Relaxed structures from a DFT study of Ni on Pt's site in Pt (Fm-3m)

They can include metastable forms and reference structures, such as a clean host or a free molecule. Learned potentials proposed many of the starting structures, and made any amorphous part.

A periodic cell (NiPt107, net moment 2.1 μB), relaxed in PBEsol:
108
Lattice="0 0 11.7532 11.7532 0 0 0 11.7532 0" pbc="T T T"
Pt 0 0 0
Pt 3.918 0 0
Ni 7.836 0 0
Pt 5.906 1.929 0
Pt 9.765 1.929 0
Pt 1.959 1.96 0
Pt 0 3.917 0
Pt 3.918 3.917 0
Pt 7.836 3.917 0
Pt 1.959 5.877 0
Pt 5.875 5.877 0
Pt 9.796 5.877 0
Pt 0 7.836 0
Pt 3.918 7.836 0
Pt 7.836 7.836 0
Pt 1.959 9.793 0
Pt 5.906 9.824 0
Pt 9.765 9.824 0
Pt 5.906 0 1.929
Pt 9.765 0 1.929
Pt 7.836 1.929 1.929
Pt 7.836 9.824 1.929
Pt 1.959 0 1.96
Pt 3.929 1.951 1.951
Pt 11.742 1.951 1.951
Pt 1.959 3.914 1.96
Pt 5.884 3.907 1.951
Pt 9.787 3.907 1.951
Pt 3.921 5.877 1.96
Pt 7.836 5.877 1.96
Pt 11.75 5.877 1.96
Pt 1.959 7.839 1.96
Pt 5.884 7.846 1.951
Pt 9.787 7.846 1.951
Pt 3.929 9.802 1.951
Pt 11.742 9.802 1.951
Pt 0 0 3.917
Pt 3.918 0 3.917
Pt 7.836 0 3.917
Pt 1.959 1.96 3.914
Pt 5.884 1.951 3.907
Pt 9.787 1.951 3.907
Pt 3.923 3.913 3.913
Pt 7.836 3.917 3.917
Pt 11.748 3.913 3.913
Pt 1.959 5.877 3.917
Pt 5.876 5.877 3.914
Pt 9.795 5.877 3.914
Pt 3.923 7.841 3.913
Pt 7.836 7.836 3.917
Pt 11.748 7.841 3.913
Pt 1.959 9.794 3.914
Pt 5.884 9.802 3.907
Pt 9.787 9.802 3.907
Pt 1.959 0 5.877
Pt 5.875 0 5.877
Pt 9.796 0 5.877
Pt 3.921 1.96 5.877
Pt 7.836 1.96 5.877
Pt 11.75 1.96 5.877
Pt 1.959 3.917 5.877
Pt 5.876 3.914 5.877
Pt 9.795 3.914 5.877
Pt -0.001 5.877 5.877
Pt 3.919 5.877 5.877
Pt 7.836 5.877 5.877
Pt 1.959 7.837 5.877
Pt 5.876 7.839 5.877
Pt 9.795 7.839 5.877
Pt 3.921 9.794 5.877
Pt 7.836 9.793 5.877
Pt 11.75 9.794 5.877
Pt 0 0 7.836
Pt 3.918 0 7.836
Pt 7.836 0 7.836
Pt 1.959 1.96 7.839
Pt 5.884 1.951 7.846
Pt 9.787 1.951 7.846
Pt 3.923 3.913 7.841
Pt 7.836 3.917 7.836
Pt 11.748 3.913 7.841
Pt 1.959 5.877 7.837
Pt 5.876 5.877 7.839
Pt 9.795 5.877 7.839
Pt 3.923 7.841 7.841
Pt 7.836 7.836 7.836
Pt 11.748 7.841 7.841
Pt 1.959 9.794 7.839
Pt 5.884 9.802 7.846
Pt 9.787 9.802 7.846
Pt 1.959 0 9.793
Pt 5.906 0 9.824
Pt 9.765 0 9.824
Pt 7.836 1.929 9.824
Pt 3.929 1.951 9.802
Pt 11.742 1.951 9.802
Pt 1.959 3.914 9.794
Pt 5.884 3.907 9.802
Pt 9.787 3.907 9.802
Pt 3.921 5.877 9.794
Pt 7.836 5.877 9.793
Pt 11.75 5.877 9.794
Pt 1.959 7.839 9.794
Pt 5.884 7.846 9.802
Pt 9.787 7.846 9.802
Pt 3.929 9.802 9.802
Pt 7.836 9.824 9.824
Pt 11.742 9.802 9.802

A periodic cell (NiPt107, net moment 4.1 μB), relaxed in RPBE:
108
Lattice="0 0 11.9768 11.9768 0 0 0 11.9768 0" pbc="T T T"
Pt 0 0 0
Pt 3.992 0 0
Ni 7.985 0 0
Pt 1.996 1.998 0
Pt 6.018 1.966 0
Pt 9.951 1.966 0
Pt 0 3.993 0
Pt 3.992 3.993 0
Pt 7.985 3.992 0
Pt 1.996 5.988 0
Pt 5.987 5.988 0
Pt 9.982 5.988 0
Pt 0 7.984 0
Pt 3.992 7.984 0
Pt 7.985 7.984 0
Pt 1.996 9.979 0
Pt 6.018 10.01 0
Pt 9.951 10.01 0
Pt 1.996 0 1.998
Pt 6.018 0 1.966
Pt 9.951 0 1.966
Pt 4.004 1.988 1.988
Pt 7.985 1.966 1.966
Pt 11.965 1.988 1.988
Pt 1.996 3.989 1.997
Pt 5.997 3.981 1.988
Pt 9.972 3.981 1.988
Pt 3.996 5.988 1.997
Pt 7.985 5.988 1.998
Pt 11.973 5.988 1.997
Pt 1.996 7.988 1.997
Pt 5.997 7.996 1.988
Pt 9.972 7.996 1.988
Pt 4.004 9.989 1.988
Pt 7.985 10.01 1.966
Pt 11.965 9.989 1.988
Pt 0 0 3.993
Pt 3.992 0 3.993
Pt 7.985 0 3.992
Pt 1.996 1.997 3.989
Pt 5.997 1.988 3.981
Pt 9.972 1.988 3.981
Pt 3.998 3.987 3.987
Pt 7.985 3.993 3.993
Pt 11.971 3.987 3.987
Pt 1.996 5.988 3.991
Pt 5.988 5.988 3.989
Pt 9.981 5.988 3.989
Pt 3.998 7.99 3.987
Pt 7.985 7.984 3.993
Pt 11.971 7.99 3.987
Pt 1.996 9.98 3.989
Pt 5.997 9.989 3.981
Pt 9.972 9.989 3.981
Pt 1.996 0 5.988
Pt 5.987 0 5.988
Pt 9.982 0 5.988
Pt 3.996 1.997 5.988
Pt 7.985 1.998 5.988
Pt 11.973 1.997 5.988
Pt 1.996 3.991 5.988
Pt 5.988 3.989 5.988
Pt 9.981 3.989 5.988
Pt -0.001 5.988 5.988
Pt 3.993 5.988 5.988
Pt 7.985 5.988 5.988
Pt 1.996 7.986 5.988
Pt 5.988 7.988 5.988
Pt 9.981 7.988 5.988
Pt 3.996 9.98 5.988
Pt 7.985 9.979 5.988
Pt 11.973 9.98 5.988
Pt 0 0 7.984
Pt 3.992 0 7.984
Pt 7.985 0 7.984
Pt 1.996 1.997 7.988
Pt 5.997 1.988 7.996
Pt 9.972 1.988 7.996
Pt 3.998 3.987 7.99
Pt 7.985 3.993 7.984
Pt 11.971 3.987 7.99
Pt 1.996 5.988 7.986
Pt 5.988 5.988 7.988
Pt 9.981 5.988 7.988
Pt 3.998 7.99 7.99
Pt 7.985 7.984 7.984
Pt 11.971 7.99 7.99
Pt 1.996 9.98 7.988
Pt 5.997 9.989 7.996
Pt 9.972 9.989 7.996
Pt 1.996 0 9.979
Pt 6.018 0 10.01
Pt 9.951 0 10.01
Pt 4.004 1.988 9.989
Pt 7.985 1.966 10.01
Pt 11.965 1.988 9.989
Pt 1.996 3.989 9.98
Pt 5.997 3.981 9.989
Pt 9.972 3.981 9.989
Pt 3.996 5.988 9.98
Pt 7.985 5.988 9.979
Pt 11.973 5.988 9.98
Pt 1.996 7.988 9.98
Pt 5.997 7.996 9.989
Pt 9.972 7.996 9.989
Pt 4.004 9.989 9.989
Pt 7.985 10.01 10.01
Pt 11.965 9.989 9.989
